Relaxed structures from a DFT study of these cases:
- HfCl4 adsorbed on a full inhibitor layer of aniline (bound by aniline + OH* → C6H6N* + H2O; 4.2 per nm²) on Cu2O(100) with 5.6 bridging OH per nm² (a model of copper's native oxide)
- the reaction [C6H6N]* + HfCl4 → Cl* + [C6H6N]HfCl3 at a full inhibitor layer of aniline (bound by aniline + OH* → C6H6N* + H2O; 4.2 per nm²) on Cu2O(100) with 5.6 bridging OH per nm² (a model of copper's native oxide)
- the reaction O-H* + HfCl4 → O-HfCl3* + HCl at a full inhibitor layer of aniline (bound by aniline + OH* → C6H6N* + H2O; 4.2 per nm²) on Cu2O(100) with 5.6 bridging OH per nm² (a model of copper's native oxide)
- HfCl4 adsorbed on a full inhibitor layer of aniline (bound by aniline + OH* → C6H6N* + H2O; 4.2 per nm²), less one molecule per cell, on Cu2O(100) with 5.6 bridging OH per nm² (a model of copper's native oxide)
- the reaction HfCl4 → HfCl3* + Cl* at a full inhibitor layer of aniline (bound by aniline + OH* → C6H6N* + H2O; 4.2 per nm²), less one molecule per cell, on Cu2O(100) with 5.6 bridging OH per nm² (a model of copper's native oxide)
- the reaction O-H* + HfCl4 → O-HfCl3* + HCl at a full inhibitor layer of aniline (bound by aniline + OH* → C6H6N* + H2O; 4.2 per nm²), less one molecule per cell, on Cu2O(100) with 5.6 bridging OH per nm² (a model of copper's native oxide)
- the reaction [C6H6N]* + HfCl4 → Cl* + [C6H6N]HfCl3 at a full inhibitor layer of aniline (bound by aniline + OH* → C6H6N* + H2O; 4.2 per nm²), less one molecule per cell, on Cu2O(100) with 5.6 bridging OH per nm² (a model of copper's native oxide)

They can include metastable forms and reference structures, such as a clean host or a free molecule. Learned potentials proposed many of the starting structures, and made any amorphous part.

A slab (C36Cl4Cu64H46HfN6O34), relaxed in r2SCAN+rVV10 with the first 56 atoms held:
191
Lattice="11.9648 0 0 0 11.9648 0 0 0 30" pbc="T T F"
H 2.984 0.804 6.008
H 8.967 0.816 6.012
H 5.975 3.802 6.002
H 11.955 3.81 6.005
H 2.991 6.791 6.003
H 8.97 6.787 6
H 5.982 9.79 6.003
H 11.963 9.783 6.015
O 5.976 2.989 6.521
O 11.957 2.994 6.521
O 2.989 5.976 6.522
O 8.971 5.975 6.521
O 5.98 8.975 6.521
O 11.962 8.967 6.53
O 2.984 11.954 6.526
O 8.966 11.963 6.525
Cu 1.565 0.014 7.71
Cu 4.402 0.014 7.711
Cu 7.549 0.019 7.712
Cu 10.384 0.017 7.71
Cu 1.411 3.013 7.706
Cu 4.558 3.011 7.706
Cu 7.394 3.013 7.707
Cu 10.54 3.014 7.707
Cu 1.57 6.001 7.707
Cu 4.406 5.999 7.709
Cu 7.552 5.999 7.706
Cu 10.388 6.001 7.708
Cu 1.416 8.988 7.714
Cu 4.563 8.997 7.707
Cu 7.397 8.995 7.708
Cu 10.542 8.988 7.713
O 5.975 0.001 8.656
O 2.984 2.989 8.651
O 8.967 2.991 8.653
O 5.98 5.982 8.652
O 11.962 5.983 8.652
O 2.992 8.972 8.655
O 8.968 8.971 8.656
O 11.957 11.963 8.655
Cu 2.983 1.487 9.713
Cu 5.978 1.505 9.71
Cu 8.969 1.488 9.714
Cu 11.959 1.503 9.708
Cu 2.985 4.491 9.708
Cu 5.98 4.481 9.716
Cu 8.97 4.493 9.71
Cu 11.96 4.482 9.714
Cu 2.989 7.469 9.715
Cu 5.978 7.486 9.708
Cu 8.969 7.469 9.718
Cu 11.961 7.485 9.71
Cu 2.986 10.476 9.71
Cu 5.977 10.463 9.717
Cu 8.969 10.476 9.71
Cu 11.958 10.46 9.715
O 0.02 2.989 10.782
O 6.023 2.986 10.784
O 2.959 5.98 10.807
O 9.066 5.979 10.81
O 6.022 8.976 10.78
O 11.903 8.967 10.802
O 2.983 11.962 10.78
O 8.886 11.96 10.77
Cu 1.521 3.026 11.841
Cu 7.535 2.988 11.839
Cu 4.517 5.887 11.802
Cu 7.544 5.886 11.846
Cu 1.493 8.881 11.798
Cu 1.447 11.917 11.782
Cu 10.381 11.867 11.814
Cu 4.495 11.95 11.822
Cu 4.529 3.008 11.861
Cu 10.516 2.992 11.883
Cu 4.549 8.945 11.867
Cu 10.414 8.874 11.903
Cu 7.414 11.932 11.859
Cu 1.502 5.976 11.955
Cu 10.533 5.993 11.958
Cu 7.424 8.905 11.966
O 3.01 8.808 12.848
O 11.898 11.829 12.815
O 9.015 3.001 12.935
O 3.015 3.09 12.907
O 6.02 5.816 12.859
O 5.943 11.889 12.924
O 8.93 8.734 12.992
O 0.044 5.974 13.091
Cu 5.849 7.675 13.471
Cu 3.143 1.457 13.74
Cu 0.364 10.294 13.744
Cu 3.135 10.439 13.72
Cu 0.069 1.448 13.758
Cu 9.066 1.372 13.793
Cu 6.044 1.547 13.79
Cu 6.136 4.255 13.839
Cu 5.825 10.118 13.821
Cu 8.889 10.386 13.82
Cu 0.129 4.281 13.902
Cu 3.269 4.619 13.917
Cu 3.256 7.304 13.919
Cu 9.312 4.509 13.967
Cu 9.225 7.225 14.078
Cu 0.304 7.555 14.054
O 2.954 11.934 14.79
O 8.821 11.894 14.905
H 1.558 2.727 14.985
N 0.536 2.784 14.995
N 6.521 2.868 15.046
H 7.54 2.793 15.081
H 1.846 8.948 15.125
N 0.827 9.053 15.075
N 9.722 5.807 15.249
N 3.675 5.954 15.178
H 4.691 6.02 15.245
H 10.738 5.913 15.278
Cl 6.571 7.614 15.563
H 9.459 11.819 15.629
H 3.485 11.916 15.599
H 6.347 11.664 15.706
N 5.982 10.71 15.773
H 0.032 11.507 15.814
H 4.027 3.333 15.941
H 1.237 5.156 15.969
H 10.063 3.188 16.053
H 7.298 5.043 16.133
H 4.266 8.687 16.129
C 0.136 2.586 16.344
Cl 9.338 8.994 16.319
C 6.05 2.76 16.375
C 0.38 9.461 16.381
C 3.178 5.897 16.508
C 9.268 5.737 16.592
C 11.935 10.772 16.616
C 4.73 3.052 16.722
C 4.914 10.66 16.717
C 10.803 2.858 16.777
C 1.89 5.443 16.792
C 4.139 9.497 16.838
H 2.074 1.878 16.945
C 7.982 5.328 16.924
H 7.955 2.116 17.117
Hf 7.21 9.569 17.111
C 1.078 2.149 17.282
H 0.749 7.563 17.26
C 6.938 2.384 17.385
H 11.135 6.408 17.367
H 5.029 6.563 17.382
C 0.37 8.56 17.435
H 5.328 0.619 17.561
C 10.139 6.081 17.624
C 4.018 6.227 17.578
C 4.713 11.701 17.635
C 3.24 9.374 17.887
C 11.44 11.139 17.858
H 11.079 0.181 18.011
H 2.697 8.452 18.002
C 10.483 2.787 18.128
C 4.335 3.033 18.052
C 1.459 5.317 18.108
C 7.57 5.308 18.249
H 3.318 3.306 18.303
H 0.472 4.92 18.306
Cl 8.08 11.437 18.253
H 9.487 3.065 18.451
H 6.554 5.016 18.481
C 0.754 2.079 18.627
C 3.778 11.578 18.649
C 6.537 2.356 18.712
C 11.875 8.934 18.689
C 3.046 10.407 18.791
C 9.741 6.027 18.949
C 3.574 6.131 18.887
C 11.399 10.22 18.899
Cl 6.503 8.441 19.043
C 11.443 2.419 19.065
C 5.237 2.703 19.058
C 2.29 5.675 19.163
H 3.65 0.434 19.343
H 1.506 1.753 19.337
C 8.445 5.644 19.273
H 7.25 2.067 19.476
H 11.878 8.209 19.496
H 2.327 10.296 19.592
H 10.445 6.29 19.731
H 4.247 6.41 19.689
H 10.995 10.51 19.862
H 11.192 2.381 20.118
H 4.926 2.71 20.096
H 1.946 5.574 20.186
H 8.114 5.626 20.304

A slab (C30ClCu64H40N5O34), relaxed in r2SCAN+rVV10 with the first 56 atoms held:
174
Lattice="11.9648 0 0 0 11.9648 0 0 0 30" pbc="T T F"
H 2.984 0.804 6.008
H 8.967 0.816 6.012
H 5.975 3.802 6.002
H 11.955 3.81 6.005
H 2.991 6.791 6.003
H 8.97 6.787 6
H 5.982 9.79 6.003
H 11.963 9.783 6.015
O 5.976 2.989 6.521
O 11.957 2.994 6.521
O 2.989 5.976 6.522
O 8.971 5.975 6.521
O 5.98 8.975 6.521
O 11.962 8.967 6.53
O 2.984 11.954 6.526
O 8.966 11.963 6.525
Cu 1.565 0.014 7.71
Cu 4.402 0.014 7.711
Cu 7.549 0.019 7.712
Cu 10.384 0.017 7.71
Cu 1.411 3.013 7.706
Cu 4.558 3.011 7.706
Cu 7.394 3.013 7.707
Cu 10.54 3.014 7.707
Cu 1.57 6.001 7.707
Cu 4.406 5.999 7.709
Cu 7.552 5.999 7.706
Cu 10.388 6.001 7.708
Cu 1.416 8.988 7.714
Cu 4.563 8.997 7.707
Cu 7.397 8.995 7.708
Cu 10.542 8.988 7.713
O 5.975 0.001 8.656
O 2.984 2.989 8.651
O 8.967 2.991 8.653
O 5.98 5.982 8.652
O 11.962 5.983 8.652
O 2.992 8.972 8.655
O 8.968 8.971 8.656
O 11.957 11.963 8.655
Cu 2.983 1.487 9.713
Cu 5.978 1.505 9.71
Cu 8.969 1.488 9.714
Cu 11.959 1.503 9.708
Cu 2.985 4.491 9.708
Cu 5.98 4.481 9.716
Cu 8.97 4.493 9.71
Cu 11.96 4.482 9.714
Cu 2.989 7.469 9.715
Cu 5.978 7.486 9.708
Cu 8.969 7.469 9.718
Cu 11.961 7.485 9.71
Cu 2.986 10.476 9.71
Cu 5.977 10.463 9.717
Cu 8.969 10.476 9.71
Cu 11.958 10.46 9.715
O 2.957 -0.001 10.779
O 8.972 0.001 10.776
O 0.025 2.989 10.784
O 5.983 2.989 10.79
O 3 5.979 10.804
O 8.987 5.98 10.805
O 5.99 8.967 10.783
O 11.956 8.966 10.793
Cu 7.495 3.017 11.847
Cu 1.508 8.941 11.832
Cu 1.469 11.879 11.847
Cu 4.464 11.937 11.82
Cu 7.467 11.93 11.82
Cu 1.525 3.017 11.857
Cu 4.508 3.006 11.898
Cu 10.51 3.012 11.878
Cu 4.517 5.946 11.866
Cu 7.504 5.94 11.91
Cu 1.519 5.973 11.916
Cu 10.498 5.994 11.875
Cu 4.533 8.926 11.895
Cu 7.469 8.94 11.865
Cu 10.457 8.944 11.857
Cu 10.448 11.888 11.862
O 8.995 3.092 12.913
O 3.003 8.939 12.901
O 8.963 8.966 12.921
O 11.941 11.784 12.909
O 5.964 11.853 12.857
O 3 3.076 12.956
O 5.996 5.89 12.972
O 0.011 5.963 12.985
Cu 0.154 1.499 13.672
Cu 6.108 1.534 13.696
Cu 6.133 7.611 13.739
Cu 3.129 1.449 13.821
Cu 9.017 1.481 13.807
Cu 6.041 10.257 13.813
Cu 3.098 10.518 13.839
Cu 8.889 10.592 13.792
Cu 0.083 4.33 13.886
Cu 6.02 4.269 13.904
Cu 3.202 4.656 13.909
Cu 9.151 4.678 13.866
Cu 3.109 7.371 13.871
Cu 8.993 7.392 13.897
Cu 0.267 10.276 13.929
Cu 0.241 7.524 13.961
O 3.095 0.001 14.97
O 8.852 0.052 14.963
N 0.395 2.843 14.991
N 6.32 2.827 15.071
N 3.533 6.05 15.141
N 9.422 6.052 15.139
H 1.385 2.764 15.228
H 4.542 6.184 15.23
N 0.545 8.916 15.197
H 7.307 2.762 15.324
H 10.431 6.173 15.26
H 1.537 8.871 15.433
H 9.887 9.349 15.442
Cl 6.184 8.917 15.487
H 3.83 0.024 15.6
H 9.563 0.021 15.619
H 6.869 5.499 15.729
H 10.035 3.773 15.907
H 1.158 5.09 15.939
C 5.535 2.279 16.126
C 11.583 2.309 16.062
H 4.021 3.79 16.053
C 10.358 2.874 16.416
C 8.848 5.935 16.43
C 11.772 8.996 16.408
C 10.397 9.245 16.398
H 6.887 0.635 16.459
H 1.005 0.709 16.466
C 4.328 2.861 16.52
C 2.984 6.097 16.45
C 7.503 5.609 16.607
C 0.057 1.164 16.744
C 1.744 5.527 16.744
C 5.952 1.099 16.765
H 4.685 7.121 17.275
C 9.571 2.304 17.412
H 10.69 6.382 17.441
C 3.539 2.272 17.502
C 3.728 6.657 17.494
H 8.613 9.539 17.534
C 9.653 6.085 17.562
C 0.448 8.839 17.64
C 9.681 9.354 17.58
C 5.16 0.516 17.745
C 11.231 0.596 17.733
H 8.629 2.774 17.678
H 1.511 8.621 17.667
H 2.609 2.748 17.792
C 6.99 5.376 17.876
H 5.951 5.087 17.987
C 3.944 1.091 18.114
C 9.997 1.155 18.067
C 1.288 5.464 18.054
H 5.491 11.56 18.213
H 11.57 11.66 18.232
H 0.339 4.98 18.26
H 9.382 0.698 18.833
C 9.134 5.871 18.831
C 3.265 6.595 18.802
C 11.691 8.944 18.823
C 10.325 9.208 18.804
H 3.323 0.625 18.87
C 7.804 5.502 18.998
C 2.048 5.987 19.094
H 3.869 7.016 19.598
H 9.781 5.995 19.692
H 9.767 9.28 19.73
H 0.242 8.811 19.767
H 7.404 5.315 19.987
H 1.697 5.923 20.117

A slab (C30Cl4Cu64H41HfN5O35), relaxed in r2SCAN+rVV10 with the first 56 atoms held:
180
Lattice="11.9648 0 0 0 11.9648 0 0 0 30" pbc="T T F"
H 2.984 0.804 6.008
H 8.967 0.816 6.012
H 5.975 3.802 6.002
H 11.955 3.81 6.005
H 2.991 6.791 6.003
H 8.97 6.787 6
H 5.982 9.79 6.003
H 11.963 9.783 6.015
O 5.976 2.989 6.521
O 11.957 2.994 6.521
O 2.989 5.976 6.522
O 8.971 5.975 6.521
O 5.98 8.975 6.521
O 11.962 8.967 6.53
O 2.984 11.954 6.526
O 8.966 11.963 6.525
Cu 1.565 0.014 7.71
Cu 4.402 0.014 7.711
Cu 7.549 0.019 7.712
Cu 10.384 0.017 7.71
Cu 1.411 3.013 7.706
Cu 4.558 3.011 7.706
Cu 7.394 3.013 7.707
Cu 10.54 3.014 7.707
Cu 1.57 6.001 7.707
Cu 4.406 5.999 7.709
Cu 7.552 5.999 7.706
Cu 10.388 6.001 7.708
Cu 1.416 8.988 7.714
Cu 4.563 8.997 7.707
Cu 7.397 8.995 7.708
Cu 10.542 8.988 7.713
O 5.975 0.001 8.656
O 2.984 2.989 8.651
O 8.967 2.991 8.653
O 5.98 5.982 8.652
O 11.962 5.983 8.652
O 2.992 8.972 8.655
O 8.968 8.971 8.656
O 11.957 11.963 8.655
Cu 2.983 1.487 9.713
Cu 5.978 1.505 9.71
Cu 8.969 1.488 9.714
Cu 11.959 1.503 9.708
Cu 2.985 4.491 9.708
Cu 5.98 4.481 9.716
Cu 8.97 4.493 9.71
Cu 11.96 4.482 9.714
Cu 2.989 7.469 9.715
Cu 5.978 7.486 9.708
Cu 8.969 7.469 9.718
Cu 11.961 7.485 9.71
Cu 2.986 10.476 9.71
Cu 5.977 10.463 9.717
Cu 8.969 10.476 9.71
Cu 11.958 10.46 9.715
O 2.958 0.002 10.792
O 8.938 0 10.778
O 0.033 2.986 10.798
O 5.871 2.987 10.78
O 2.888 5.975 10.792
O 9.085 5.979 10.793
O 0.139 8.971 10.787
O 5.964 8.97 10.789
Cu 7.421 3.082 11.763
Cu 10.47 3.058 11.825
Cu 4.423 6.039 11.799
Cu 7.539 6.017 11.795
Cu 7.528 8.9 11.769
Cu 10.604 8.91 11.835
Cu 7.401 11.883 11.802
Cu 10.455 11.943 11.817
Cu 1.502 0.011 11.916
Cu 1.475 2.992 11.945
Cu 4.392 2.977 11.888
Cu 10.573 5.977 11.9
Cu 1.61 8.958 11.898
Cu 4.506 8.954 11.914
Cu 4.407 11.883 11.918
Cu 1.485 5.956 11.993
O 8.921 3.184 12.808
O 5.979 6.095 12.773
O 9.058 8.85 12.804
O 5.932 11.73 12.911
O 11.924 11.922 12.914
O 2.949 2.981 13.041
O 3.055 8.992 13.039
O 0.016 5.927 13.102
Cu 8.881 1.506 13.581
Cu 5.968 4.467 13.626
Cu 8.944 10.485 13.632
Cu 6.01 1.436 13.699
Cu 3.073 7.298 13.84
Cu 2.949 10.725 13.789
Cu 3.031 1.319 13.894
Cu 11.8 4.239 13.924
Cu 3.244 4.583 13.938
Cu 9.143 4.71 13.86
Cu 9.188 7.364 13.892
Cu 6.297 7.544 13.861
Cu 6.354 10.179 13.858
Cu 0.294 10.379 13.879
Cu 11.914 1.484 13.951
Cu 0.153 7.582 13.968
O 8.972 0.03 14.683
O 6.15 2.986 14.7
N 11.96 2.856 15.223
N 3.508 6.002 15.154
N 9.457 6.027 15.18
N 6.689 8.825 15.166
N 0.555 9.021 15.152
H 4.079 9.123 15.208
H 8.266 0.064 15.343
H 9.24 2.909 15.321
H 4.504 6.142 15.33
H 1.54 8.823 15.336
O 2.915 11.963 15.335
H 5.482 2.963 15.403
H 10.455 6.092 15.387
H 7.672 8.75 15.427
H 0.954 2.926 15.567
H 0.955 5.381 15.563
H 10.348 10.501 15.601
H 1.97 11.94 15.571
H 7.073 4.939 15.68
C 4.535 9.212 16.191
Cl 6.019 0.18 16.269
C 9.721 2.703 16.273
C 5.908 9 16.313
C 11.113 2.684 16.362
C 2.835 5.976 16.401
C 8.757 6.038 16.419
C 11.862 9.207 16.408
C 7.509 5.429 16.546
C 1.493 5.599 16.484
C 10.724 10.01 16.493
Cl 3.537 2.713 16.715
H 2.7 9.678 17.195
Hf 3.878 0.43 17.342
H 7.849 2.489 17.28
C 3.773 9.573 17.292
C 8.928 2.473 17.389
H 4.543 6.62 17.539
H 10.306 7.103 17.465
H 1.296 8.027 17.537
C 11.687 2.479 17.619
C 3.512 6.285 17.584
C 9.347 6.603 17.552
C 0.416 8.656 17.58
C 6.488 9.071 17.588
H 0.8 2.498 17.717
C 0.865 5.463 17.713
H 7.549 8.867 17.699
C 10.123 10.267 17.717
H 11.792 5.154 17.752
C 6.887 5.343 17.784
H 9.267 10.933 17.757
H 5.943 4.814 17.868
Cl 1.691 11.908 18.133
C 4.368 9.726 18.549
C 9.508 2.241 18.63
C 10.895 2.257 18.736
C 5.73 9.442 18.683
C 2.881 6.143 18.814
C 8.721 6.513 18.789
C 11.776 8.915 18.805
C 1.561 5.714 18.891
C 7.489 5.88 18.916
C 10.646 9.719 18.884
Cl 4.781 1.006 19.434
H 3.765 9.982 19.411
H 8.887 2.064 19.499
H 11.374 2.089 19.694
H 3.437 6.367 19.718
H 9.209 6.945 19.656
H 0.241 8.483 19.702
H 6.205 9.529 19.654
H 1.074 5.589 19.85
H 10.19 9.935 19.843
H 7.011 5.793 19.884

A slab (C30Cl4Cu64H41HfN5O35), relaxed in r2SCAN+rVV10 with the first 56 atoms held:
180
Lattice="11.9648 0 0 0 11.9648 0 0 0 30" pbc="T T F"
H 2.984 0.804 6.008
H 8.967 0.816 6.012
H 5.975 3.802 6.002
H 11.955 3.81 6.005
H 2.991 6.791 6.003
H 8.97 6.787 6
H 5.982 9.79 6.003
H 11.963 9.783 6.015
O 5.976 2.989 6.521
O 11.957 2.994 6.521
O 2.989 5.976 6.522
O 8.971 5.975 6.521
O 5.98 8.975 6.521
O 11.962 8.967 6.53
O 2.984 11.954 6.526
O 8.966 11.963 6.525
Cu 1.565 0.014 7.71
Cu 4.402 0.014 7.711
Cu 7.549 0.019 7.712
Cu 10.384 0.017 7.71
Cu 1.411 3.013 7.706
Cu 4.558 3.011 7.706
Cu 7.394 3.013 7.707
Cu 10.54 3.014 7.707
Cu 1.57 6.001 7.707
Cu 4.406 5.999 7.709
Cu 7.552 5.999 7.706
Cu 10.388 6.001 7.708
Cu 1.416 8.988 7.714
Cu 4.563 8.997 7.707
Cu 7.397 8.995 7.708
Cu 10.542 8.988 7.713
O 5.975 0.001 8.656
O 2.984 2.989 8.651
O 8.967 2.991 8.653
O 5.98 5.982 8.652
O 11.962 5.983 8.652
O 2.992 8.972 8.655
O 8.968 8.971 8.656
O 11.957 11.963 8.655
Cu 2.983 1.487 9.713
Cu 5.978 1.505 9.71
Cu 8.969 1.488 9.714
Cu 11.959 1.503 9.708
Cu 2.985 4.491 9.708
Cu 5.98 4.481 9.716
Cu 8.97 4.493 9.71
Cu 11.96 4.482 9.714
Cu 2.989 7.469 9.715
Cu 5.978 7.486 9.708
Cu 8.969 7.469 9.718
Cu 11.961 7.485 9.71
Cu 2.986 10.476 9.71
Cu 5.977 10.463 9.717
Cu 8.969 10.476 9.71
Cu 11.958 10.46 9.715
O 2.961 0.002 10.793
O 8.938 0 10.778
O 0.04 2.986 10.797
O 5.878 2.987 10.78
O 2.887 5.975 10.791
O 9.089 5.979 10.793
O 0.138 8.971 10.788
O 5.964 8.97 10.789
Cu 7.43 3.078 11.761
Cu 10.479 3.059 11.826
Cu 4.425 6.03 11.795
Cu 7.541 6.013 11.791
Cu 7.528 8.897 11.769
Cu 10.603 8.906 11.834
Cu 7.402 11.887 11.804
Cu 10.457 11.943 11.815
Cu 1.505 0.009 11.916
Cu 1.484 2.99 11.942
Cu 4.404 2.974 11.892
Cu 10.574 5.976 11.902
Cu 1.61 8.958 11.897
Cu 4.508 8.954 11.916
Cu 4.409 11.887 11.92
Cu 1.485 5.956 11.994
O 8.93 3.18 12.808
O 5.981 6.084 12.767
O 9.057 8.842 12.805
O 5.933 11.74 12.915
O 11.925 11.921 12.913
O 2.958 2.97 13.04
O 3.055 8.994 13.038
O 0.018 5.93 13.104
Cu 8.889 1.5 13.58
Cu 6 4.462 13.632
Cu 8.952 10.478 13.632
Cu 6.041 1.446 13.704
Cu 3.097 7.305 13.845
Cu 2.952 10.73 13.787
Cu 3.028 1.316 13.905
Cu 11.826 4.241 13.928
Cu 3.255 4.572 13.936
Cu 9.14 4.701 13.867
Cu 9.193 7.358 13.894
Cu 6.287 7.538 13.851
Cu 6.354 10.182 13.853
Cu 0.299 10.381 13.881
Cu 11.945 1.483 13.952
Cu 0.162 7.583 13.972
O 8.991 0.024 14.68
O 6.201 2.99 14.714
N 3.531 5.995 15.143
N 0.039 2.856 15.221
N 9.465 6.02 15.181
N 6.689 8.819 15.153
N 0.566 9.022 15.152
H 4.084 9.154 15.219
H 8.292 0.058 15.349
H 9.29 2.884 15.317
H 4.53 6.127 15.308
H 1.553 8.829 15.331
O 2.93 11.959 15.341
H 5.539 2.966 15.422
H 10.466 6.081 15.373
H 7.673 8.737 15.406
H 1 2.929 15.559
H 0.977 5.383 15.594
H 10.347 10.481 15.615
H 1.988 11.931 15.587
H 7.074 4.957 15.727
C 4.548 9.224 16.199
Cl 6.045 0.175 16.278
C 9.77 2.702 16.276
C 5.919 8.993 16.308
C 11.161 2.695 16.365
C 2.873 5.975 16.399
C 8.786 6.036 16.432
C 11.881 9.207 16.413
C 1.532 5.604 16.504
C 10.736 9.999 16.505
C 7.535 5.439 16.584
Cl 3.573 2.713 16.723
H 2.726 9.697 17.225
Hf 3.902 0.429 17.345
H 7.898 2.495 17.285
C 3.799 9.579 17.311
C 8.977 2.489 17.394
H 10.365 7.088 17.445
H 4.603 6.614 17.505
H 1.335 8.041 17.532
C 11.737 2.512 17.624
C 3.571 6.286 17.569
C 9.404 6.595 17.553
C 0.45 8.663 17.582
C 6.509 9.036 17.58
H 0.85 2.534 17.722
C 0.923 5.479 17.744
H 7.567 8.816 17.68
C 10.145 10.254 17.734
H 11.85 5.175 17.802
C 6.941 5.355 17.836
H 9.281 10.91 17.781
H 5.994 4.834 17.941
Cl 1.713 11.919 18.139
C 9.559 2.283 18.639
C 4.405 9.704 18.567
C 10.945 2.306 18.745
C 5.765 9.403 18.686
C 2.96 6.155 18.81
C 8.804 6.511 18.802
C 11.819 8.92 18.811
C 1.639 5.734 18.909
C 10.683 9.714 18.897
C 7.572 5.886 18.955
Cl 4.8 0.987 19.442
H 3.813 9.959 19.436
H 8.94 2.121 19.513
H 11.425 2.156 19.705
H 3.531 6.382 19.703
H 9.313 6.939 19.659
H 0.296 8.494 19.705
H 6.247 9.466 19.654
H 1.167 5.618 19.877
H 7.114 5.801 19.933
H 10.233 9.928 19.859

A slab (C30Cl4Cu64H41HfN5O35), relaxed in r2SCAN+rVV10 with the first 56 atoms held:
180
Lattice="11.9648 0 0 0 11.9648 0 0 0 30" pbc="T T F"
H 2.984 0.804 6.008
H 8.967 0.816 6.012
H 5.975 3.802 6.002
H 11.955 3.81 6.005
H 2.991 6.791 6.003
H 8.97 6.787 6
H 5.982 9.79 6.003
H 11.963 9.783 6.015
O 5.976 2.989 6.521
O 11.957 2.994 6.521
O 2.989 5.976 6.522
O 8.971 5.975 6.521
O 5.98 8.975 6.521
O 11.962 8.967 6.53
O 2.984 11.954 6.526
O 8.966 11.963 6.525
Cu 1.565 0.014 7.71
Cu 4.402 0.014 7.711
Cu 7.549 0.019 7.712
Cu 10.384 0.017 7.71
Cu 1.411 3.013 7.706
Cu 4.558 3.011 7.706
Cu 7.394 3.013 7.707
Cu 10.54 3.014 7.707
Cu 1.57 6.001 7.707
Cu 4.406 5.999 7.709
Cu 7.552 5.999 7.706
Cu 10.388 6.001 7.708
Cu 1.416 8.988 7.714
Cu 4.563 8.997 7.707
Cu 7.397 8.995 7.708
Cu 10.542 8.988 7.713
O 5.975 0.001 8.656
O 2.984 2.989 8.651
O 8.967 2.991 8.653
O 5.98 5.982 8.652
O 11.962 5.983 8.652
O 2.992 8.972 8.655
O 8.968 8.971 8.656
O 11.957 11.963 8.655
Cu 2.983 1.487 9.713
Cu 5.978 1.505 9.71
Cu 8.969 1.488 9.714
Cu 11.959 1.503 9.708
Cu 2.985 4.491 9.708
Cu 5.98 4.481 9.716
Cu 8.97 4.493 9.71
Cu 11.96 4.482 9.714
Cu 2.989 7.469 9.715
Cu 5.978 7.486 9.708
Cu 8.969 7.469 9.718
Cu 11.961 7.485 9.71
Cu 2.986 10.476 9.71
Cu 5.977 10.463 9.717
Cu 8.969 10.476 9.71
Cu 11.958 10.46 9.715
O 2.936 0.001 10.786
O 9.026 0 10.781
O 0.037 2.985 10.794
O 5.909 2.989 10.785
O 2.937 5.976 10.793
O 9.042 5.98 10.794
O 0.044 8.971 10.793
O 5.973 8.969 10.792
Cu 10.494 3.044 11.847
Cu 7.463 3.063 11.77
Cu 4.465 6.011 11.816
Cu 7.526 6.017 11.839
Cu 7.513 8.914 11.806
Cu 4.459 11.904 11.81
Cu 7.483 11.906 11.786
Cu 1.499 0.001 11.937
Cu 1.488 2.995 11.93
Cu 4.424 3.005 11.889
Cu 1.496 5.949 11.941
Cu 10.537 5.97 11.88
Cu 1.535 8.936 11.859
Cu 4.488 8.948 11.882
Cu 10.526 8.922 11.867
Cu 10.5 11.925 11.89
O 8.954 3.152 12.839
O 5.986 6.062 12.846
O 5.973 11.794 12.837
O 9.01 8.899 12.888
O 2.963 3.006 13.024
O 0.015 5.918 13.03
O 2.996 8.965 12.965
O -0.001 11.901 13.004
Cu 6.106 1.453 13.696
Cu 8.91 1.5 13.667
Cu 6.049 4.412 13.667
Cu 8.879 10.556 13.689
Cu 3.266 1.35 13.823
Cu 3.122 10.652 13.76
Cu 11.895 4.27 13.924
Cu 3.27 4.592 13.946
Cu 9.155 4.687 13.877
Cu 3.188 7.359 13.88
Cu 9.164 7.373 13.92
Cu 0.14 7.554 13.911
Cu 6.15 7.591 13.871
Cu 6.236 10.27 13.861
Cu 0.004 1.531 13.951
Cu 0.359 10.357 13.957
O 8.938 0.053 14.812
O 6.322 2.945 14.756
O 3.561 11.927 15.035
N 3.578 6.021 15.144
N 6.542 8.915 15.146
N 0.158 2.907 15.22
N 9.469 6.02 15.182
N 0.552 8.922 15.157
H 4.585 6.107 15.3
H 7.541 8.806 15.328
H 8.189 0.107 15.424
H 9.43 2.91 15.43
H 10.472 6.085 15.365
H 1.533 8.719 15.364
H 1.14 2.945 15.494
H 5.676 2.923 15.479
H 3.96 9.431 15.519
H 10.116 9.998 15.505
H 1.044 11.301 15.576
H 7.03 5.06 15.694
H 1.021 5.434 15.667
C 9.949 2.781 16.377
C 11.343 2.789 16.408
C 2.942 6.028 16.414
C 8.806 5.995 16.44
C 5.881 9.032 16.383
C 11.821 9.05 16.395
C 4.528 9.384 16.444
C 10.573 9.669 16.435
Cl 3.685 2.776 16.633
C 7.53 5.452 16.576
C 1.601 5.672 16.557
Cl 1.186 11.858 16.807
Hf 3.874 0.402 16.893
Cl 6.241 0.365 17.021
H 8.125 2.608 17.472
C 9.206 2.611 17.536
H 4.703 6.668 17.465
H 10.441 6.913 17.492
C 0.008 2.652 17.649
C 3.672 6.348 17.561
C 9.462 6.455 17.585
H 1.429 8.189 17.578
H 7.601 8.503 17.554
C 0.463 8.679 17.594
C 6.571 8.843 17.582
C 9.967 9.966 17.646
H 1.09 2.684 17.708
C 3.925 9.665 17.667
H 2.86 9.878 17.712
H 9.024 10.502 17.652
C 6.95 5.31 17.829
C 1.025 5.575 17.816
H 5.982 4.829 17.915
H 11.954 5.278 17.905
C 9.841 2.455 18.762
C 11.23 2.485 18.809
C 3.095 6.242 18.82
C 8.874 6.322 18.836
C 11.811 8.962 18.807
C 5.959 9.102 18.802
C 10.586 9.618 18.842
C 4.648 9.547 18.858
C 7.619 5.739 18.97
C 1.772 5.839 18.958
Cl 3.154 0.562 19.194
H 9.259 2.324 19.666
H 3.692 6.476 19.694
H 9.412 6.673 19.709
H 0.344 8.68 19.727
H 6.527 8.962 19.715
H 11.751 2.373 19.753
H 4.175 9.788 19.8
H 10.123 9.866 19.789
H 7.171 5.611 19.948
H 1.323 5.739 19.939
